Relaxed structures: I-42d CuAlS2(101) on P-3m1 BaMg2Bi2(10-11)

3 cells of CuAlS2(101) on 2 of BaMg2Bi2(10-11), with [13-1] along [2-1-1-3]; the film is strained by +0.8% and −3.6% in the plane and +1.7% along its normal. The learned potential PET-MAD placed the film on the substrate, for up to three pairs of terminations. DFT then relaxed up to 6 Å on each side of the interface, with the rest of the substrate held and the rest of the film rigid, and the same atoms of each slab alone.

The interface (24 Al, 12 Ba, 24 Bi, 24 Cu, 24 Mg and 48 S atoms), relaxed in r2SCAN+rVV10:
156
Lattice="2.4302 9.2601 0 -9.721 0 0 0 0 53.76" pbc="T T F"
Mg -7.295 4.896 6.846
Mg -2.434 4.896 6.846
Bi -4.862 6.357 7.136
Bi -0.002 6.357 7.136
Ba -7.292 8.946 7.423
Ba -2.431 8.946 7.423
Bi -7.293 2.222 7.666
Bi -2.432 2.222 7.666
Mg -4.862 3.629 8.567
Mg -0.002 3.629 8.567
Mg -4.859 6.782 10.071
Mg 0.001 6.782 10.071
Bi -7.291 8.273 10.925
Bi -2.431 8.273 10.925
Ba -7.291 1.607 11.207
Ba -2.43 1.607 11.207
Bi -4.861 4.191 11.464
Bi 0 4.191 11.464
Mg -7.291 5.658 12.29
Mg -2.43 5.658 12.29
Mg -7.291 8.728 13.874
Mg -2.43 8.728 13.874
Bi -7.291 0.936 14.7
Bi -2.43 0.936 14.7
Ba -4.86 3.52 14.956
Ba 0 3.52 14.956
Bi -7.291 6.104 15.213
Bi -2.43 6.104 15.213
Mg -4.861 7.572 16.039
Mg 0 7.572 16.039
Mg -7.291 1.382 17.623
Mg -2.43 1.382 17.623
Bi -4.86 2.849 18.449
Bi 0 2.849 18.449
Ba -7.291 5.433 18.706
Ba -2.43 5.433 18.706
Bi -4.86 8.017 18.962
Bi 0 8.017 18.962
Mg -4.861 0.225 19.788
Mg 0 0.225 19.788
Mg -4.86 3.295 21.372
Mg 0 3.295 21.372
Bi -7.291 4.763 22.198
Bi -2.43 4.763 22.198
Ba -4.881 7.352 22.434
Ba 0.023 7.321 22.507
Bi -4.89 0.616 22.677
Bi -0.008 0.648 22.762
Mg -2.475 2.073 23.301
Mg -7.292 2.111 23.558
Mg -7.3 5.195 25.126
Mg -2.449 5.386 25.108
Bi -4.885 6.812 25.915
Bi -2.626 2.705 26.116
Bi 0.079 6.617 26.141
Ba -4.835 0.044 26.207
Ba -0.014 0.018 26.454
Bi -7.264 2.496 26.466
Mg -0.093 3.732 27.01
Mg -4.971 4.174 27.186
Cu 1.129 5.726 28.388
Cu -4.527 7.704 28.378
Cu -2.907 2.345 28.653
S -6.539 4.991 29.012
S -2.367 7.96 28.971
S -0.732 1.828 29.055
Cu -6.476 2.901 29.763
Cu -2.283 6.032 30.049
Cu 1.806 9.138 30.133
S -4.413 2.075 30.243
S -0.235 5.156 30.226
S -5.886 8.235 30.176
Al -5.929 6.059 30.828
Al -1.916 9.115 30.772
Al -0.204 2.967 30.859
S -7.837 2.371 31.468
S -3.849 5.426 31.473
S 0.179 8.543 31.481
Al -7.729 0.2 32.013
Al -3.708 3.263 32.044
Al 0.353 6.376 32.043
S -1.605 2.702 32.613
S -7.274 5.797 32.621
S -3.215 8.868 32.609
Cu -3.119 6.675 33.244
Cu -1.485 0.508 33.251
Cu -7.162 3.604 33.262
S -5.045 2.979 33.839
S -0.995 6.068 33.83
S -6.648 9.158 33.813
Cu -4.957 0.786 34.436
Cu -0.906 3.873 34.436
Cu -6.577 6.96 34.436
S -2.85 0.177 35.069
S -8.521 3.263 35.069
S -4.47 6.35 35.069
Al -8.443 1.089 35.628
Al -4.392 4.176 35.628
Al -0.342 7.263 35.628
S -6.348 0.485 36.224
S -2.298 3.571 36.224
S -7.968 6.658 36.224
Al -2.209 1.41 36.842
Al -7.879 4.497 36.842
Al -3.829 7.583 36.842
S -0.104 0.808 37.389
S -5.775 3.895 37.389
S -1.724 6.981 37.389
Cu -5.693 1.71 38.042
Cu -1.643 4.797 38.042
Cu -7.313 7.883 38.042
S -3.569 1.101 38.621
S 0.481 4.188 38.621
S -5.189 7.275 38.621
Cu -9.145 1.99 39.228
Cu -5.095 5.077 39.228
Cu -1.044 8.164 39.228
S -7.038 1.381 39.86
S -2.988 4.468 39.86
S 1.062 7.554 39.86
Al -2.91 2.293 40.419
Al 1.141 5.38 40.419
Al -4.53 8.467 40.419
S -0.815 1.689 41.016
S -6.486 4.776 41.016
S -2.436 7.862 41.016
Al -6.397 2.614 41.634
Al -2.346 5.701 41.634
Al 1.704 8.788 41.634
S -4.296 2.006 42.174
S -0.246 5.092 42.174
S -5.916 8.179 42.174
Cu -0.071 2.913 42.842
Cu -5.741 6 42.842
Cu -1.691 9.087 42.842
S -7.7 2.259 43.434
S -3.65 5.346 43.434
S 0.401 8.432 43.434
Cu -7.802 0.004 44.115
Cu -3.752 3.091 44.115
Cu 0.298 6.178 44.115
S -1.56 2.544 44.523
S -7.231 5.63 44.523
S -3.18 8.717 44.523
Al -1.397 0.38 45.273
Al -7.068 3.466 45.273
Al -3.017 6.553 45.273
Al -4.473 0.891 45.757
Al -0.423 3.978 45.757
Al -6.093 7.064 45.757
S -5.006 2.992 46.004
S -0.955 6.079 46.004
S -6.626 9.166 46.004
S -2.825 0.163 46.932
S -8.496 3.25 46.932
S -4.445 6.337 46.932

The strained slab of I-42d CuAlS2(101) alone (24 Al, 24 Cu and 48 S atoms), relaxed in r2SCAN+rVV10:
96
Lattice="2.4302 9.2601 0 -9.721 0 0 0 0 32" pbc="T T F"
S -0.533 1.916 6.91
S -6.204 5.003 6.91
S -2.153 8.09 6.91
Cu -2.569 2.043 7.466
Cu -8.24 5.13 7.466
Cu -4.189 8.217 7.466
Cu -0.819 0.098 8.14
Cu -6.49 3.185 8.14
Cu -2.439 6.272 8.14
S -4.462 2.079 8.46
S -0.412 5.165 8.46
S -6.083 8.252 8.46
Al -0.267 2.914 8.884
Al -5.938 6 8.884
Al -1.888 9.087 8.884
S -7.894 2.364 9.633
S -3.844 5.45 9.633
S 0.206 8.537 9.633
Al -7.728 0.192 10.225
Al -3.677 3.279 10.225
Al 0.373 6.365 10.225
S -1.574 2.693 10.752
S -7.245 5.779 10.752
S -3.194 8.866 10.752
Cu -1.491 0.51 11.414
Cu -7.161 3.596 11.414
Cu -3.111 6.683 11.414
S -5.037 2.977 11.996
S -0.987 6.064 11.996
S -6.657 9.151 11.996
Cu -4.946 0.776 12.597
Cu -0.896 3.863 12.597
Cu -6.566 6.95 12.597
S -2.839 0.167 13.229
S -8.51 3.253 13.229
S -4.459 6.34 13.229
Al -8.432 1.079 13.788
Al -4.381 4.166 13.788
Al -0.331 7.253 13.788
S -6.337 0.475 14.385
S -2.287 3.562 14.385
S -7.957 6.648 14.385
Al -2.198 1.4 15.002
Al -7.868 4.487 15.002
Al -3.818 7.574 15.002
S -0.094 0.798 15.549
S -5.764 3.885 15.549
S -1.714 6.972 15.549
Cu -5.682 1.7 16.202
Cu -1.632 4.787 16.202
Cu -7.302 7.873 16.202
S -3.558 1.091 16.782
S 0.492 4.178 16.782
S -5.178 7.265 16.782
Cu -9.134 1.98 17.388
Cu -5.084 5.067 17.388
Cu -1.034 8.154 17.388
S -7.027 1.371 18.02
S -2.977 4.458 18.02
S 1.073 7.544 18.02
Al -2.899 2.283 18.58
Al 1.151 5.37 18.58
Al -4.519 8.457 18.58
S -0.804 1.679 19.176
S -6.475 4.766 19.176
S -2.425 7.852 19.176
Al -6.386 2.604 19.794
Al -2.336 5.691 19.794
Al 1.715 8.778 19.794
S -4.285 1.996 20.334
S -0.235 5.082 20.334
S -5.905 8.169 20.334
Cu -0.06 2.903 21.002
Cu -5.731 5.99 21.002
Cu -1.68 9.077 21.002
S -7.69 2.249 21.594
S -3.639 5.336 21.594
S 0.411 8.422 21.594
Cu -3.741 3.081 22.275
Cu 0.309 6.168 22.275
Cu -5.361 9.255 22.275
S -1.549 2.534 22.683
S -7.22 5.621 22.683
S -3.17 8.707 22.683
Al -1.386 0.37 23.434
Al -7.057 3.457 23.434
Al -3.006 6.543 23.434
Al -4.462 0.881 23.917
Al -0.412 3.968 23.917
Al -6.082 7.054 23.917
S -4.995 2.982 24.165
S -0.944 6.069 24.165
S -6.615 9.156 24.165
S -2.814 0.153 25.092
S -8.485 3.24 25.092
S -4.435 6.327 25.092

The interface (24 Al, 12 Ba, 24 Bi, 24 Cu, 24 Mg and 48 S atoms), relaxed in r2SCAN+rVV10:
156
Lattice="2.4302 9.2601 0 -9.721 0 0 0 0 53.76" pbc="T T F"
Mg -7.295 4.896 6.883
Mg -2.434 4.896 6.883
Bi -4.862 6.357 7.174
Bi -0.002 6.357 7.174
Ba -7.292 8.946 7.46
Ba -2.431 8.946 7.46
Bi -7.293 2.222 7.703
Bi -2.432 2.222 7.703
Mg -4.862 3.629 8.604
Mg -0.002 3.629 8.604
Mg -4.859 6.782 10.108
Mg 0.001 6.782 10.108
Bi -7.291 8.273 10.962
Bi -2.431 8.273 10.962
Ba -7.291 1.607 11.244
Ba -2.43 1.607 11.244
Bi -4.861 4.191 11.501
Bi 0 4.191 11.501
Mg -7.291 5.658 12.327
Mg -2.43 5.658 12.327
Mg -7.291 8.728 13.911
Mg -2.43 8.728 13.911
Bi -7.291 0.936 14.737
Bi -2.43 0.936 14.737
Ba -4.86 3.52 14.993
Ba 0 3.52 14.993
Bi -7.291 6.104 15.25
Bi -2.43 6.104 15.25
Mg -4.861 7.572 16.076
Mg 0 7.572 16.076
Mg -7.291 1.382 17.66
Mg -2.43 1.382 17.66
Bi -4.86 2.849 18.486
Bi 0 2.849 18.486
Ba -7.291 5.433 18.743
Ba -2.43 5.433 18.743
Bi -4.86 8.017 18.999
Bi 0 8.017 18.999
Mg -4.861 0.225 19.826
Mg 0 0.225 19.826
Mg -4.86 3.295 21.409
Mg 0 3.295 21.409
Bi -7.291 4.763 22.235
Bi -2.43 4.763 22.235
Ba 0.028 7.367 22.455
Ba -4.865 7.333 22.567
Bi -4.964 0.688 22.74
Bi 0.058 0.653 22.808
Mg -2.444 2.001 23.355
Mg -7.358 2.259 23.645
Mg -2.372 5.311 25.067
Mg -7.341 5.376 25.201
Bi -0.045 6.8 25.823
Ba -4.81 0.004 26.178
Bi -2.381 2.268 26.238
Bi -4.599 6.607 26.436
Bi -7.39 2.948 26.723
Ba -7.106 9.129 26.664
Mg -0.275 4.199 27.017
Mg -4.49 3.934 27.486
S -7.678 6.786 28.718
S -6.221 0.513 28.804
S -1.953 4.07 28.905
Al -1.946 1.839 29.15
Al -7.48 4.597 29.133
Al -3.652 7.584 29.223
S 0.069 0.926 29.682
S -1.466 7.263 29.721
S -5.411 3.968 29.842
Al -5.427 1.774 30.451
Al -7.089 8.023 30.452
Al -1.192 5.243 30.618
S -3.273 1.33 30.927
S 0.866 4.35 30.962
S -4.988 7.39 31.038
Cu -8.922 2.137 31.517
Cu -0.81 8.392 31.587
Cu -4.769 5.212 31.653
S -6.79 1.566 32.226
S 1.302 7.763 32.248
S -2.632 4.71 32.273
Cu -2.612 2.478 32.804
Cu -8.262 5.553 32.819
Cu -4.247 8.62 32.802
S -0.49 1.869 33.425
S -2.124 8.068 33.441
S -6.155 4.937 33.453
Al -6.101 2.763 34.01
Al 2.005 8.961 34.016
Al -2.036 5.907 34.051
S -4.002 2.173 34.611
S 0.048 5.259 34.611
S -5.622 8.346 34.611
Al -3.913 0.011 35.228
Al 0.137 3.098 35.228
Al -5.533 6.185 35.228
S -7.479 2.496 35.775
S -3.429 5.583 35.775
S 0.621 8.669 35.775
Cu -7.397 0.311 36.428
Cu -3.347 3.398 36.428
Cu 0.703 6.484 36.428
S -1.223 2.789 37.008
S -6.894 5.876 37.008
S -2.843 8.963 37.008
Cu -1.129 0.591 37.614
Cu -6.799 3.678 37.614
Cu -2.749 6.765 37.614
S -4.692 3.069 38.246
S -0.642 6.155 38.246
S -6.313 9.242 38.246
Al -4.614 0.894 38.806
Al -0.564 3.981 38.806
Al -6.234 7.068 38.806
S -2.52 0.29 39.402
S -8.19 3.377 39.402
S -4.14 6.463 39.402
Al -8.101 1.215 40.02
Al -4.051 4.302 40.02
Al -0.001 7.389 40.02
S -5.997 0.613 40.566
S -1.947 3.7 40.566
S -7.617 6.787 40.566
Cu -1.865 1.515 41.219
Cu -7.535 4.602 41.219
Cu -3.485 7.688 41.219
S -9.462 0.906 41.799
S -5.412 3.993 41.799
S -1.361 7.08 41.799
Cu -5.31 1.796 42.398
Cu -1.259 4.882 42.398
Cu -6.93 7.969 42.398
S -3.203 1.202 43.037
S 0.847 4.289 43.037
S -4.823 7.375 43.037
Al -8.809 2.116 43.586
Al -4.758 5.203 43.586
Al -0.708 8.29 43.586
S -6.72 1.449 44.154
S -2.67 4.536 44.154
S 1.381 7.623 44.154
Al -2.635 2.384 44.921
Al 1.415 5.471 44.921
Al -4.255 8.557 44.921
S -0.485 1.655 45.316
S -6.155 4.742 45.316
S -2.105 7.829 45.316
Cu -5.496 2.551 45.652
Cu -1.446 5.638 45.652
Cu -7.116 8.724 45.652
Cu -4.088 0.407 46.284
Cu -0.037 3.494 46.284
Cu -5.708 6.581 46.284
S -3.674 2.386 46.894
S 0.376 5.473 46.894
S -5.294 8.56 46.894

The strained slab of I-42d CuAlS2(101) alone (24 Al, 24 Cu and 48 S atoms), relaxed in r2SCAN+rVV10:
96
Lattice="2.4302 9.2601 0 -9.721 0 0 0 0 32" pbc="T T F"
S -6.016 0.639 6.876
S -1.965 3.726 6.875
S -7.635 6.812 6.876
S -9.45 0.962 7.853
S -5.399 4.048 7.853
S -1.349 7.135 7.853
Al -1.682 1.93 8.022
Al -7.352 5.016 8.022
Al -3.303 8.103 8.021
Al -5.423 1.932 8.558
Al -1.372 5.019 8.558
Al -7.043 8.106 8.558
S -3.352 1.239 9.291
S 0.699 4.326 9.292
S -4.972 7.412 9.291
Cu -8.935 2.085 9.766
Cu -4.884 5.172 9.766
Cu -0.833 8.258 9.767
S -6.749 1.62 10.397
S -2.698 4.707 10.397
S 1.352 7.794 10.397
Cu -2.599 2.512 11.019
Cu 1.451 5.599 11.019
Cu -4.22 8.686 11.019
S -0.497 1.866 11.664
S -6.167 4.953 11.664
S -2.117 8.039 11.664
Al -6.095 2.773 12.216
Al -2.045 5.86 12.216
Al 2.006 8.946 12.216
S -3.998 2.182 12.818
S 0.053 5.269 12.818
S -5.618 8.355 12.818
Al -3.908 0.021 13.436
Al 0.142 3.107 13.436
Al -5.529 6.194 13.436
S -7.475 2.505 13.983
S -3.424 5.592 13.983
S 0.626 8.679 13.983
Cu -7.393 0.321 14.636
Cu -3.342 3.407 14.636
Cu 0.708 6.494 14.636
S -1.218 2.799 15.215
S -6.889 5.885 15.215
S -2.839 8.972 15.215
Cu -1.124 0.601 15.822
Cu -6.795 3.687 15.822
Cu -2.744 6.774 15.822
S -4.688 3.078 16.454
S -0.637 6.165 16.454
S -6.308 9.252 16.454
Al -4.61 0.904 17.013
Al -0.559 3.991 17.013
Al -6.23 7.077 17.013
S -2.515 0.299 17.61
S -8.186 3.386 17.61
S -4.135 6.473 17.61
Al -8.097 1.225 18.227
Al -4.046 4.311 18.227
Al 0.004 7.398 18.227
S -5.992 0.623 18.774
S -1.942 3.709 18.774
S -7.613 6.796 18.774
Cu -1.86 1.525 19.427
Cu -7.531 4.611 19.427
Cu -3.48 7.698 19.427
S -9.457 0.916 20.007
S -5.407 4.003 20.007
S -1.356 7.089 20.007
Cu -5.305 1.805 20.606
Cu -1.254 4.892 20.606
Cu -6.925 7.978 20.606
S -3.198 1.211 21.245
S 0.852 4.298 21.245
S -4.819 7.385 21.245
Al -8.804 2.126 21.794
Al -4.754 5.212 21.794
Al -0.703 8.299 21.794
S -6.715 1.459 22.362
S -2.665 4.545 22.362
S 1.386 7.632 22.362
Al -2.63 2.393 23.129
Al 1.42 5.48 23.129
Al -4.25 8.567 23.129
S -0.48 1.665 23.524
S -6.151 4.751 23.524
S -2.1 7.838 23.524
Cu -5.491 2.56 23.86
Cu -1.441 5.647 23.86
Cu -7.111 8.734 23.86
Cu -4.083 0.417 24.492
Cu -0.033 3.504 24.492
Cu -5.703 6.59 24.492
S -3.67 2.396 25.101
S 0.381 5.483 25.101
S -5.29 8.569 25.101
